Relaxed structures from a DFT study of an O vacancy in amorphous In-Ga-Zn oxide (In:Ga:Zn = 3:1:1)

They can include metastable forms and reference structures, such as a clean host or a free molecule. Learned potentials proposed many of the starting structures, and made any amorphous part.

A periodic cell (Ga14In42O97Zn14, charge +2), relaxed in r2SCAN:
167
Lattice="12.9995 0 0 0 12.9995 0 0 0 12.9995" pbc="T T T"
O 12.496 2.38 0.139
O 2.415 2.494 0.147
O 5.084 5.58 0.119
O 5.382 8.362 0.135
In 0.797 4.081 0.377
In 1.683 11.398 0.422
In 9.159 4.549 0.619
O 9.756 2.559 0.691
O 8.548 9.338 0.657
O 8.874 12.435 0.707
In 12.714 8.948 0.804
Zn 3.72 1.274 0.963
O 3.568 10.471 1.081
O 11.307 10.796 1.077
In 5.595 3.909 1.173
Ga 5.214 11.375 1.151
O 2.42 4.938 1.321
O 0.22 7.005 1.391
O 10.851 7.985 1.428
Zn 6.777 8.86 1.39
O 0.915 0.062 1.72
Zn 4.847 6.739 1.722
O 3.08 7.794 1.846
O 4.783 12.973 1.832
In 11.452 2.323 1.899
O 7.475 4.28 1.983
O 12.348 4.495 1.984
O 0.84 10.257 2.028
Ga 1.797 6.471 2.096
Ga 11.555 6.322 2.166
O 4.473 2.567 2.324
O 9.791 5.602 2.281
In 9.916 9.724 2.344
O 6.416 10.544 2.258
Ga 9 0.012 2.397
In 12.298 11.886 2.623
O 10.799 0.463 2.67
O 6.44 7.483 2.722
O 7.673 1.15 2.992
O 4.754 5.213 3.028
In 2.706 9.669 2.987
In 3.032 3.945 3.174
In 8.239 6.544 3.253
In 5.503 1.018 3.524
O 1.394 2.642 3.548
O 9.021 11.422 3.505
In 7.919 3.157 3.615
In 1.749 0.537 3.666
O 1.544 5.642 3.749
O 9.095 8.379 3.717
O 11.136 2.982 3.843
O 11.749 6.695 3.997
O 11.572 10.204 3.98
In 12.944 4.081 4.066
O 2.343 11.488 4.082
In 7.1 10.945 4.198
Zn 5.797 8.287 4.397
O 4.255 9.527 4.445
O 1.456 8.731 4.497
O 3.616 0.898 4.61
O 0.009 12.678 4.554
O 7.539 5.188 4.668
O 6.126 2.786 4.769
O 5.787 12.359 4.788
In 5.4 5.042 5.055
In 0.504 6.92 5.093
In 10.701 8.213 5.1
Zn 10.37 11.307 5.12
Ga 10.528 1.896 5.185
In 0.637 10.55 5.288
O 8.847 2.63 5.4
O 3.479 4.066 5.362
O 6.892 9.415 5.499
In 3.908 11.681 5.498
O 10.258 0.139 5.835
O 5.049 7.063 5.751
In 3.277 8.452 6.001
O 0.178 4.805 6.055
Zn 8.789 4.919 6.135
O 9.345 6.923 6.229
In 3.344 2.148 6.255
Ga 7.012 2.301 6.346
O 9.835 9.802 6.29
O 11.931 2.211 6.363
Zn 8.218 8.604 6.542
O 1.981 6.94 6.572
O 12.231 7.909 6.599
O 2.386 10.293 6.598
In 12.751 0.28 6.65
O 1.873 0.668 6.721
O 12.329 11.209 6.814
O 7.391 0.659 7.095
In 2.693 5.057 7.132
Ga 12.073 3.872 7.213
Ga 9.16 0.249 7.329
O 5.212 2.121 7.327
O 7.474 3.851 7.309
O 10.322 4.501 7.298
O 4.433 11.793 7.531
O 4.797 5.192 7.587
O 2.374 3.152 7.994
In 5.553 7.097 7.977
In 10.181 6.693 8.122
In 10.861 10.341 8.117
In 0.436 7.325 8.201
O 7.49 7.688 8.18
O 3.944 8.409 8.186
In 5.593 0.277 8.325
Zn 5.677 3.745 8.424
O 9.367 11.799 8.414
O 9.671 1.506 8.608
In 3.076 10.441 8.583
O 12.78 0.647 8.767
In 1.975 1.093 8.776
In 8.977 3.441 8.813
O 1.873 5.923 8.941
O 12.471 3.665 8.996
O 9.866 8.672 8.979
O 11.867 6.545 9.305
O 1.369 8.863 9.305
O 1.981 12.03 9.448
Zn 11.501 1.851 9.525
O 9.276 5.393 9.571
Zn 2.845 7.557 9.623
Ga 8.19 8.67 9.644
O 4.045 0.962 9.793
O 6.921 3.504 9.875
In 1.406 4.108 9.898
O 11.9 10.684 9.931
Zn 0.123 12.116 9.927
O 6.69 12.433 9.869
O 6.642 9.448 10.177
In 8.79 12.729 10.214
O 5.708 6.434 10.32
O 4.125 10.614 10.542
O 1.56 2.048 10.619
O 10.405 3.094 10.709
O 3.511 4.304 10.653
In 11.378 5.003 10.698
In 7.592 5.577 10.715
Zn 0.152 9.298 10.734
Ga 5.909 11.014 10.718
Zn 3.354 12.361 10.819
O 10.689 0.328 11.207
In 3.62 2.37 11.339
O 8.194 7.588 11.253
O 9.065 10.925 11.341
O 8.207 1.377 11.447
O 3.254 7.214 11.424
Ga 6.949 2.658 11.539
O 0.304 4.835 11.532
Ga 4.311 5.715 11.475
Zn 6.145 8.068 11.456
Ga 9.941 1.822 12.018
O 11.617 9.019 11.963
In 11.109 11.303 11.963
O 0.156 12.153 12.009
O 7.593 4.258 12.296
O 10.298 5.823 12.361
O 1.386 9.483 12.388
In 0.924 1.068 12.511
O 5.397 2.449 12.502
In 9.915 7.902 12.483
O 2.866 12.944 12.549
O 6.257 11.229 12.565
In 3.32 8.72 12.824
Ga 8.096 11.039 12.921

A periodic cell (Ga14In42O97Zn14, charge +2), relaxed in HSE06:
167
Lattice="12.9995 0 0 0 12.9995 0 0 0 12.9995" pbc="T T T"
O 2.44 2.478 0.117
O 5.057 5.551 0.132
O 12.553 2.349 0.191
O 5.372 8.343 0.158
In 0.787 4.067 0.378
In 1.677 11.382 0.437
O 9.797 2.587 0.648
In 9.153 4.553 0.622
O 8.548 9.334 0.672
O 8.829 12.433 0.717
In 12.71 8.942 0.804
Zn 3.733 1.262 0.945
O 3.555 10.451 1.103
O 11.31 10.799 1.077
In 5.59 3.885 1.16
Ga 5.201 11.356 1.152
O 2.386 4.91 1.339
O 0.213 7.006 1.392
O 10.852 7.988 1.421
Zn 6.775 8.847 1.406
O 0.931 0.03 1.749
Zn 4.858 6.728 1.723
O 4.796 12.967 1.817
In 11.438 2.291 1.888
O 3.063 7.773 1.87
O 7.472 4.2 1.952
O 12.336 4.502 1.988
O 0.836 10.235 2.03
Ga 1.777 6.451 2.103
Ga 11.548 6.327 2.175
O 4.476 2.558 2.318
O 9.766 5.625 2.27
In 9.932 9.725 2.343
O 6.387 10.522 2.266
Ga 8.989 12.992 2.399
O 10.793 0.435 2.639
In 12.303 11.879 2.627
O 6.452 7.467 2.745
O 7.667 1.127 3.007
O 4.746 5.196 3.016
In 2.673 9.648 3.011
In 3.041 3.935 3.177
In 8.261 6.574 3.285
In 5.494 1.002 3.515
O 9.006 11.406 3.498
O 1.433 2.631 3.569
In 7.894 3.134 3.605
In 1.754 0.524 3.68
O 9.125 8.389 3.721
O 11.186 2.92 3.832
O 1.535 5.634 3.754
In 12.963 4.049 4.034
O 11.746 6.748 3.988
O 11.569 10.233 3.972
O 2.345 11.475 4.097
In 7.095 10.939 4.179
Zn 5.773 8.28 4.418
O 1.42 8.73 4.54
O 4.215 9.492 4.464
O 3.615 0.892 4.618
O 7.534 5.188 4.642
O 0.023 12.676 4.569
O 6.124 2.772 4.762
O 5.773 12.335 4.757
In 5.408 5.053 5.008
In 0.486 6.885 5.107
In 10.704 8.219 5.119
Zn 10.359 11.314 5.112
Ga 10.523 1.891 5.187
In 0.643 10.568 5.306
O 8.853 2.649 5.37
O 3.517 4.081 5.382
O 6.905 9.413 5.47
In 3.917 11.666 5.487
O 10.222 0.142 5.826
O 5.036 7.035 5.761
O 0.12 4.79 5.995
In 3.236 8.442 6.017
Zn 8.781 4.925 6.125
In 3.352 2.16 6.25
O 9.333 6.932 6.234
Ga 7.01 2.301 6.335
O 9.858 9.81 6.298
O 11.904 2.19 6.386
O 1.971 6.908 6.574
O 12.2 7.829 6.629
Zn 8.224 8.632 6.551
O 2.394 10.299 6.607
In 12.769 0.287 6.656
O 1.871 0.709 6.73
O 12.339 11.22 6.828
O 7.389 0.668 7.091
Ga 12.06 3.872 7.186
In 2.752 5.071 7.172
Ga 9.157 0.27 7.337
O 5.213 2.121 7.325
O 7.476 3.846 7.289
O 10.318 4.513 7.291
O 4.443 11.818 7.505
O 4.796 5.228 7.68
O 2.391 3.169 7.989
In 5.542 7.125 7.969
In 10.208 6.701 8.104
In 10.855 10.366 8.13
In 0.431 7.305 8.216
O 7.453 7.734 8.175
O 3.931 8.42 8.18
In 5.595 0.284 8.324
Zn 5.698 3.746 8.411
O 9.38 11.831 8.429
O 9.672 1.545 8.586
In 3.104 10.476 8.565
O 12.79 0.652 8.763
In 1.978 1.11 8.774
In 8.977 3.466 8.794
O 9.851 8.681 8.942
O 12.487 3.68 8.962
O 1.867 5.926 8.952
O 11.858 6.545 9.322
O 1.34 8.846 9.304
O 1.985 12.044 9.429
Zn 11.508 1.883 9.473
O 9.266 5.413 9.542
Zn 2.827 7.579 9.638
Ga 8.191 8.659 9.646
O 4.046 0.982 9.792
O 6.948 3.524 9.863
In 1.395 4.114 9.896
O 11.899 10.691 9.938
Zn 0.127 12.121 9.923
O 6.7 12.444 9.858
O 6.671 9.461 10.216
In 8.792 12.725 10.234
O 5.733 6.437 10.357
O 4.151 10.663 10.482
O 1.567 2.055 10.61
O 10.425 3.112 10.685
O 3.487 4.327 10.673
In 11.371 5.018 10.704
In 7.613 5.593 10.713
Zn 0.146 9.296 10.742
Ga 5.926 11.028 10.713
Zn 3.346 12.38 10.81
O 10.678 0.326 11.214
In 3.627 2.398 11.32
O 8.217 7.594 11.253
O 8.214 1.397 11.424
O 3.29 7.242 11.428
O 9.078 10.94 11.361
Ga 6.965 2.683 11.524
O 0.285 4.801 11.535
Ga 4.321 5.725 11.477
Zn 6.148 8.075 11.474
Ga 9.945 1.841 11.98
O 11.612 9.021 11.974
In 11.117 11.311 11.969
O 0.16 12.157 12.018
O 7.612 4.278 12.279
O 10.28 5.826 12.353
O 1.39 9.473 12.406
In 0.954 1.058 12.499
O 5.408 2.466 12.468
In 9.922 7.902 12.491
O 6.251 11.211 12.567
O 2.853 12.908 12.556
In 3.302 8.688 12.878
Ga 8.091 11.025 12.928

A periodic cell (Ga14In42O97Zn14, charge +2), relaxed in r2SCAN:
167
Lattice="12.9995 0 0 0 12.9995 0 0 0 12.9995" pbc="T T T"
O 12.408 2.361 0.096
O 5.411 8.457 0.065
O 2.334 2.539 0.21
O 5.081 5.638 0.214
In 0.69 4.085 0.32
In 1.671 11.445 0.455
In 9.172 4.574 0.601
O 9.715 2.569 0.662
O 8.551 9.365 0.682
O 8.885 12.441 0.717
O 2.394 5.25 0.762
In 12.705 9.011 0.828
Zn 3.669 1.331 1.004
In 5.694 3.916 1.121
O 3.57 10.559 1.126
O 11.31 10.825 1.143
Ga 5.227 11.442 1.172
O 0.214 7.077 1.4
O 10.842 8.011 1.43
Zn 6.759 8.901 1.354
O 0.897 0.083 1.73
O 4.757 0.033 1.849
Zn 4.884 6.777 1.835
O 3.148 7.866 1.827
In 11.397 2.274 1.871
O 12.34 4.518 1.919
O 7.515 4.302 2.018
Ga 1.848 6.561 1.952
Ga 11.563 6.354 2.14
O 0.854 10.29 2.059
O 4.503 2.647 2.295
O 9.808 5.626 2.269
O 6.408 10.582 2.278
In 9.894 9.728 2.363
Ga 8.969 12.984 2.418
O 10.739 0.47 2.727
O 6.489 7.537 2.737
In 12.316 11.894 2.722
O 7.63 1.12 2.999
In 2.72 9.74 3.023
O 4.731 5.271 3.138
In 3.108 3.934 3.292
In 8.268 6.551 3.279
O 1.414 2.7 3.436
In 5.471 1.049 3.544
O 1.635 5.565 3.512
O 9.015 11.401 3.54
In 7.935 3.133 3.621
In 1.702 0.576 3.688
O 11.108 2.989 3.791
O 9.184 8.353 3.763
In 12.915 4.065 3.978
O 11.842 6.645 3.98
O 11.659 10.203 4.051
In 7.052 11.041 4.224
O 2.167 11.479 4.236
Zn 5.842 8.367 4.403
O 1.612 8.609 4.44
O 12.865 0.016 4.497
O 4.281 9.608 4.487
O 3.565 0.978 4.562
O 7.577 5.185 4.694
O 6.141 2.781 4.787
O 5.685 12.395 4.839
In 0.657 6.814 4.99
Ga 10.581 1.793 5.094
In 10.811 8.163 5.111
In 5.445 5.067 5.154
Zn 10.398 11.263 5.167
O 8.886 2.553 5.367
O 3.496 4.044 5.422
O 6.959 9.475 5.492
In 0.564 10.19 5.473
In 3.807 11.66 5.567
O 10.242 0.088 5.832
O 5.146 7.132 5.775
O 0.127 4.804 5.951
In 3.36 8.399 6.023
Zn 8.852 4.856 6.111
O 9.453 6.903 6.209
In 3.383 2.123 6.296
Ga 7.057 2.237 6.33
O 11.919 2.194 6.335
O 9.933 9.742 6.335
O 12.573 8.19 6.394
O 2.061 6.839 6.531
Zn 8.291 8.63 6.489
In 12.81 0.272 6.614
O 1.947 0.624 6.749
O 2.367 10.155 6.678
O 12.338 11.226 6.822
O 7.396 0.592 7.084
Ga 12.039 3.872 7.147
In 2.811 5.03 7.225
Ga 9.174 0.219 7.328
O 5.243 2.072 7.342
O 7.519 3.781 7.296
O 10.291 4.468 7.336
O 4.933 5.174 7.478
O 4.392 11.728 7.587
In 5.667 7.121 8.019
O 2.444 3.127 8.064
In 0.478 7.331 8.13
O 7.646 7.723 8.143
In 9.999 6.723 8.199
O 3.965 8.331 8.237
In 10.874 10.347 8.173
In 5.593 0.217 8.327
Zn 5.757 3.724 8.383
O 9.352 11.768 8.423
O 9.663 1.463 8.623
O 12.808 0.629 8.742
In 3.057 10.331 8.665
In 2.005 1.037 8.804
In 8.985 3.409 8.838
O 12.465 3.639 8.926
O 1.868 5.891 8.943
O 11.849 6.513 9.116
O 9.91 8.693 9.114
O 1.41 8.778 9.357
Zn 11.515 1.844 9.465
O 1.993 11.973 9.49
O 9.241 5.369 9.635
Zn 2.916 7.411 9.69
Ga 8.194 8.691 9.715
O 4.04 0.939 9.822
O 6.931 3.488 9.878
In 1.345 4.063 9.882
O 6.668 12.395 9.89
O 11.935 10.684 9.955
Zn 0.128 12.137 9.958
O 5.779 6.502 10.075
O 6.601 9.419 10.162
In 8.777 12.718 10.214
O 1.524 2.004 10.634
In 11.327 5.034 10.627
O 10.417 3.081 10.672
In 7.49 5.575 10.731
O 4.101 10.549 10.67
Zn 0.185 9.303 10.755
Ga 5.904 10.971 10.763
O 3.278 4.341 10.919
Zn 3.36 12.332 10.855
O 10.678 0.308 11.21
O 8.191 7.574 11.287
O 9.058 10.915 11.348
O 8.207 1.379 11.435
In 3.571 2.351 11.361
Zn 5.95 7.934 11.354
Ga 6.933 2.64 11.533
O 0.223 4.849 11.472
O 3.245 7.237 11.536
Ga 9.953 1.825 11.993
O 11.621 9.05 11.986
In 11.105 11.305 11.993
O 0.142 12.167 12.031
Ga 3.52 5.569 12.245
O 7.535 4.254 12.336
O 10.338 5.833 12.364
O 1.394 9.548 12.407
In 0.89 1.077 12.535
O 5.371 2.452 12.487
In 9.909 7.914 12.48
O 2.86 0.006 12.557
O 6.264 11.291 12.588
In 3.374 8.871 12.792
Ga 8.097 11.051 12.93

A periodic cell (Ga14In42O97Zn14, charge +2), relaxed in HSE06:
167
Lattice="12.9995 0 0 0 12.9995 0 0 0 12.9995" pbc="T T T"
O 12.466 2.338 0.146
O 5.392 8.447 0.071
O 2.36 2.528 0.181
In 0.674 4.076 0.316
O 5.039 5.601 0.264
In 1.67 11.428 0.467
O 9.758 2.597 0.615
In 9.165 4.578 0.606
O 2.342 5.26 0.737
O 8.54 9.356 0.685
O 8.839 12.431 0.722
In 12.696 9.01 0.835
Zn 3.664 1.324 1.004
In 5.703 3.867 1.079
O 3.558 10.536 1.156
O 11.312 10.818 1.153
Ga 5.213 11.428 1.166
O 0.205 7.097 1.433
O 10.834 8.009 1.42
Zn 6.742 8.884 1.36
O 4.769 0.032 1.831
O 0.925 0.052 1.757
In 11.382 2.23 1.856
O 12.338 4.539 1.921
Zn 4.885 6.731 1.886
O 3.135 7.835 1.871
O 7.507 4.225 1.984
Ga 1.825 6.535 1.967
O 0.85 10.274 2.063
Ga 11.551 6.363 2.16
O 4.515 2.652 2.292
O 9.777 5.647 2.264
In 9.89 9.726 2.344
O 6.391 10.569 2.271
Ga 8.965 12.968 2.414
O 10.745 0.428 2.675
In 12.331 11.883 2.731
O 6.495 7.527 2.758
O 7.632 1.099 3.014
In 2.688 9.726 3.052
O 4.708 5.274 3.209
In 3.136 3.914 3.342
In 8.283 6.583 3.314
O 1.457 2.687 3.443
In 5.463 1.032 3.536
O 1.63 5.543 3.523
O 9.014 11.385 3.527
In 7.891 3.117 3.616
In 1.709 0.561 3.709
O 11.164 2.928 3.773
O 9.213 8.368 3.76
In 12.944 4.029 3.94
O 11.831 6.7 3.982
O 11.687 10.223 4.076
In 7.059 11.037 4.193
O 2.172 11.469 4.261
Zn 5.822 8.369 4.424
O 12.874 0.018 4.502
O 1.594 8.598 4.473
O 4.248 9.587 4.506
O 3.569 0.983 4.568
O 7.561 5.195 4.679
O 6.137 2.755 4.788
O 5.679 12.366 4.798
In 0.639 6.791 4.996
Ga 10.576 1.807 5.109
In 10.816 8.188 5.125
In 5.445 5.096 5.184
Zn 10.397 11.276 5.157
O 8.892 2.589 5.336
O 3.517 4.038 5.462
O 6.979 9.482 5.455
In 0.558 10.178 5.504
In 3.833 11.618 5.545
O 10.209 0.101 5.816
O 5.127 7.145 5.802
O 0.082 4.79 5.891
In 3.33 8.378 6.041
Zn 8.85 4.856 6.093
O 9.456 6.921 6.213
In 3.396 2.119 6.308
Ga 7.058 2.232 6.323
O 9.946 9.763 6.341
O 11.898 2.182 6.357
O 12.57 8.17 6.415
O 2.048 6.804 6.532
Zn 8.294 8.664 6.502
In 12.824 0.277 6.611
O 2.366 10.137 6.69
O 1.932 0.676 6.759
O 12.351 11.238 6.841
O 7.395 0.593 7.073
Ga 12.036 3.877 7.121
Ga 9.172 0.235 7.332
O 7.525 3.773 7.277
O 10.294 4.481 7.32
In 2.844 5.034 7.262
O 5.248 2.066 7.35
O 4.952 5.194 7.494
O 4.39 11.75 7.553
In 5.653 7.142 8.042
O 2.466 3.143 8.081
In 0.482 7.324 8.141
O 7.612 7.757 8.131
In 10.027 6.73 8.182
O 3.951 8.332 8.249
In 10.873 10.369 8.18
In 5.592 0.214 8.319
Zn 5.774 3.721 8.369
O 9.372 11.8 8.436
O 9.666 1.499 8.595
O 12.81 0.632 8.734
In 3.069 10.358 8.651
In 1.996 1.05 8.807
In 8.992 3.433 8.814
O 12.486 3.655 8.889
O 1.869 5.894 8.953
O 11.851 6.514 9.12
O 9.899 8.7 9.068
Zn 11.524 1.879 9.405
O 1.391 8.772 9.361
O 1.984 11.986 9.471
O 9.248 5.386 9.605
Zn 2.89 7.435 9.719
Ga 8.196 8.678 9.703
O 4.033 0.956 9.816
O 6.962 3.522 9.859
In 1.338 4.066 9.88
O 6.684 12.409 9.87
O 11.93 10.686 9.963
Zn 0.12 12.143 9.953
O 5.812 6.518 10.084
O 6.632 9.435 10.189
In 8.784 12.712 10.23
O 1.524 2.006 10.631
O 10.434 3.098 10.641
In 11.319 5.049 10.627
O 4.129 10.606 10.579
In 7.522 5.598 10.721
Ga 5.918 10.991 10.745
Zn 0.184 9.308 10.769
Zn 3.346 12.348 10.842
O 3.264 4.347 10.924
O 10.667 0.304 11.221
In 3.572 2.366 11.341
O 8.224 7.581 11.275
O 8.215 1.401 11.404
Zn 5.944 7.96 11.354
O 9.07 10.929 11.366
Ga 6.953 2.669 11.501
O 0.199 4.816 11.466
O 3.258 7.237 11.557
Ga 9.955 1.844 11.951
O 11.616 9.054 12
In 11.108 11.311 12.002
O 0.141 12.164 12.045
O 7.548 4.279 12.315
Ga 3.503 5.563 12.257
O 5.387 2.464 12.436
O 10.313 5.832 12.351
O 1.401 9.531 12.434
In 0.918 1.063 12.53
In 9.916 7.911 12.483
O 6.251 11.278 12.58
O 2.847 12.97 12.564
In 3.347 8.808 12.884
Ga 8.083 11.036 12.93

A periodic cell (Ga14In42O97Zn14, charge +2), relaxed in r2SCAN:
167
Lattice="12.9995 0 0 0 12.9995 0 0 0 12.9995" pbc="T T T"
O 5.053 5.547 0.042
O 12.439 2.322 0.117
Ga 8.021 11.036 0.142
O 2.381 2.432 0.161
In 0.77 4.025 0.353
O 8.071 6.682 0.445
In 1.69 11.339 0.378
In 9.082 4.542 0.622
O 9.73 2.541 0.728
O 8.704 9.397 0.718
O 8.882 12.493 0.677
In 12.738 8.892 0.844
Zn 3.799 1.227 0.932
O 3.595 10.444 1.026
Zn 6.934 8.559 1.091
O 11.324 10.748 1.112
Ga 5.239 11.324 1.1
In 5.603 3.901 1.157
O 2.414 4.879 1.266
O 0.236 6.931 1.41
Zn 4.886 6.755 1.636
O 10.931 7.906 1.603
O 0.951 0.043 1.685
O 3.11 7.762 1.768
O 4.865 12.928 1.824
In 11.425 2.374 1.935
O 12.426 4.393 2.004
O 0.902 10.223 1.991
O 6.598 10.472 2.004
O 7.453 4.254 2.056
Ga 1.847 6.427 2.05
Ga 11.58 6.193 2.226
O 4.489 2.535 2.325
Ga 9.05 0.03 2.394
O 9.888 5.347 2.396
In 10.011 9.632 2.513
O 10.846 0.466 2.624
In 12.329 11.91 2.591
O 6.388 7.526 2.709
O 4.725 5.188 2.88
In 8.194 6.456 2.897
In 2.805 9.683 2.94
O 7.779 1.214 3.035
In 3.011 3.904 3.126
In 5.606 1.04 3.497
O 9.035 11.399 3.487
In 1.808 0.523 3.619
O 1.422 2.64 3.693
In 8.092 3.232 3.715
O 1.642 5.649 3.728
O 9.187 8.133 3.793
O 11.18 2.967 3.928
O 11.664 10.338 3.925
In 7.066 10.845 4.025
O 2.421 11.487 4.026
In 12.938 4.159 4.108
O 11.852 6.394 4.086
O 1.561 8.766 4.408
O 4.369 9.508 4.399
Zn 5.912 8.21 4.47
O 0.095 12.684 4.55
O 3.68 0.882 4.578
O 7.549 5.324 4.651
O 5.85 12.318 4.676
O 6.206 2.855 4.763
In 5.438 5.022 4.83
In 0.617 7.01 5.01
Zn 10.383 11.303 5.074
In 0.64 10.511 5.223
Ga 10.582 1.98 5.327
In 10.573 7.769 5.335
O 3.55 4.093 5.353
O 8.885 2.646 5.547
O 6.95 9.456 5.513
In 3.976 11.723 5.458
O 5.033 6.949 5.731
O 10.327 0.172 5.876
In 3.347 8.483 5.959
O 0.4 4.829 6.081
In 3.312 2.157 6.167
O 9.926 9.734 6.185
O 12.072 2.213 6.443
Ga 7.029 2.449 6.394
O 12.383 8.093 6.41
Zn 8.213 5.531 6.473
O 2.464 10.334 6.537
In 12.795 0.227 6.614
O 2.013 7.046 6.56
O 1.917 0.669 6.749
O 9.923 6.355 6.725
O 12.424 11.192 6.821
Zn 8.19 9.012 6.855
In 2.642 5.143 7.022
O 7.353 0.782 7.117
Ga 9.124 0.354 7.297
O 5.101 2.21 7.295
Ga 0.03 3.524 7.297
O 7.399 3.969 7.456
O 4.49 11.907 7.507
O 7.563 7.21 7.616
O 1.904 3.2 7.803
O 4.523 5.248 7.95
In 5.57 7.022 7.928
In 10.876 10.427 8.013
In 0.115 7.235 8.154
O 4.009 8.436 8.162
In 5.592 0.44 8.377
O 9.387 11.902 8.379
Zn 5.514 3.776 8.519
In 3.182 10.502 8.492
O 9.645 1.628 8.56
In 9.567 6.946 8.723
O 9.325 9.09 8.656
O 12.749 0.62 8.768
In 1.947 1.017 8.803
O 1.645 5.901 8.85
O 12.406 3.747 8.997
In 8.586 3.277 9.218
O 1.149 8.726 9.253
Zn 11.47 1.921 9.407
O 11.543 6.696 9.42
Zn 2.68 7.53 9.417
O 1.938 11.946 9.433
O 3.959 0.944 9.791
O 6.566 2.775 9.77
O 9.004 5.212 9.798
O 6.718 12.454 9.831
O 11.781 10.614 9.927
Zn 0.058 12.026 9.907
In 1.383 4.152 9.964
O 6.667 9.466 10.104
In 8.808 12.761 10.21
O 5.901 6.347 10.315
Ga 8.491 9.398 10.259
O 4.161 10.602 10.469
O 1.53 2.07 10.594
O 3.482 4.289 10.631
O 10.445 3.003 10.739
In 11.331 4.967 10.686
Zn 0.024 9.142 10.726
Ga 5.927 11.057 10.684
Zn 3.303 12.297 10.811
O 8.831 7.714 10.897
Zn 5.568 8.19 11.019
O 3.552 7.355 11.13
O 10.643 0.195 11.289
Ga 4.397 5.69 11.35
O 8.943 10.856 11.339
O 8.27 1.388 11.425
In 3.566 2.347 11.355
In 7.68 5.97 11.381
O 0.281 4.873 11.549
Ga 6.83 2.471 11.573
O 11.576 8.972 12.045
In 11.106 11.223 12.043
O 0.162 12.097 11.982
Ga 10.008 1.767 12.089
O 7.507 4.068 12.231
O 10.432 5.667 12.429
O 1.385 9.395 12.352
In 0.894 1.017 12.537
O 6.268 11.301 12.503
O 2.866 12.91 12.529
O 5.3 2.32 12.579
In 9.912 7.719 12.746
In 3.297 8.666 12.788
O 5.385 8.401 12.922
